Tetragonal NaPrRuH6 from first principles

NaPrRuH6 was built from NaLaRuH6 (F-43m; itself a constructed crystal) by replacing La by Pr, then rearranging the Na and Pr atoms into a pattern of space group P42/mmc.

How was it computed?
VASP relaxed the cell in PBEsol, with PBE PAW potentials (H, Na_pv, Ru_pv, Pr), a 520 eV cutoff, Gaussian smearing of 0.1 eV. A copy was also relaxed with the machine-learned potential PET-OMat-S.

Computing times, on virtual CPUs of a shared Intel Xeon server
Method | k-points | One run
PBEsol (VASP) | 6×6×4 | not given
HSE06 (VASP) | 6×6×4 | not given
PET-OMat-S | n/a | under 1 s on 1 CPU
PBEsol+DMFT (w2dynamics) | 8×8×6 | 11 min on 8 CPUs
One run is the wall time to compute the 18-atom cell from scratch, at fixed geometry with those k-points, plus any analysis of its bands, orbitals and charges, which differs between methods. HSE06 (VASP) takes its exact exchange from every second k-point along each axis. DMFT's k-points and times are for primitive cells, which can have fewer atoms, and one run covers its bands and all the iterations of its loop.

Optical values are for the mean permittivity over polarisations, from direct transitions, broadened by 0.1 eV or more, and lack excitons, local fields and phonons. They have a k-mesh of their own (10×10×6), which can leave them a few per cent off. In tests on transparent crystals, the index at 589 nm was typically 11% too high in PBEsol and 6% too high in r2SCAN. Where d or f shells are partly filled, semilocal DFT can put their empty levels several eV too low, or make an insulator a metal, and the spectrum is then far off. PBEsol: Without U the 4f levels lie too near the Fermi level. Bulk NaPrRuH6 (P42/mmc order) was computed with parallel spins. At its relaxed geometry under PBEsol, one antiparallel start ends about 40 meV per magnetic atom higher, and no other order was tried.

Where are the atoms?
The crystal is tetragonal (P42/mmc). Its primitive cell in extended XYZ format, in Å:
18
Lattice="3.5253 0 3.5253 3.5253 0 -3.5253 0 7.2581 0" pbc="T T T"
H 3.579 5.444 -1.715
H 3.579 1.815 1.715
H 5.241 5.444 -0.054
H 1.81 1.815 -0.054
H 3.471 5.444 1.715
H 3.471 1.815 -1.715
H 1.81 5.444 0.054
H 5.241 1.815 0.054
H 1.763 3.732 1.763
H 1.763 0.103 -1.763
H 1.763 7.155 1.763
H 1.763 3.526 -1.763
Na 0 0 0
Na 0 3.629 0
Pr 3.525 3.629 0
Pr 3.525 0 0
Ru 1.763 5.444 1.763
Ru 1.763 1.815 -1.763

What does the calculation predict?
Formation energy (eV/atom): PBEsol gives −0.479, PET-OMat-S gives −0.478
Spin moment per atom (μB): PBEsol gives 0.22
Volume per atom (Å³): PBEsol gives 10.02, PET-OMat-S gives 10.72
Reflectance at 589 nm (%): PBEsol gives 19.6

It has no band gap in PBEsol, and the states at the Fermi level are mainly Pr f. Dynamical mean-field theory (PBEsol+DMFT in w2dynamics; U = 4.7 eV and J = 0.62 eV on Ru d; no 4f states) describes the paramagnet at 600 K. Such results depend on U and J, and a gap is typically 0.6 eV off. The paramagnet is an insulator, whose states are 89% Ru d just below the gap and 37% just above. It has a gap of about 2.2 eV and no large unscreened d moment.

What is known of its stability?
At 0 K, PET-OMat-S finds no imaginary vibration in a supercell of 72 atoms. In PBEsol another ordering, of space group F-43m, lies 14 meV/atom lower.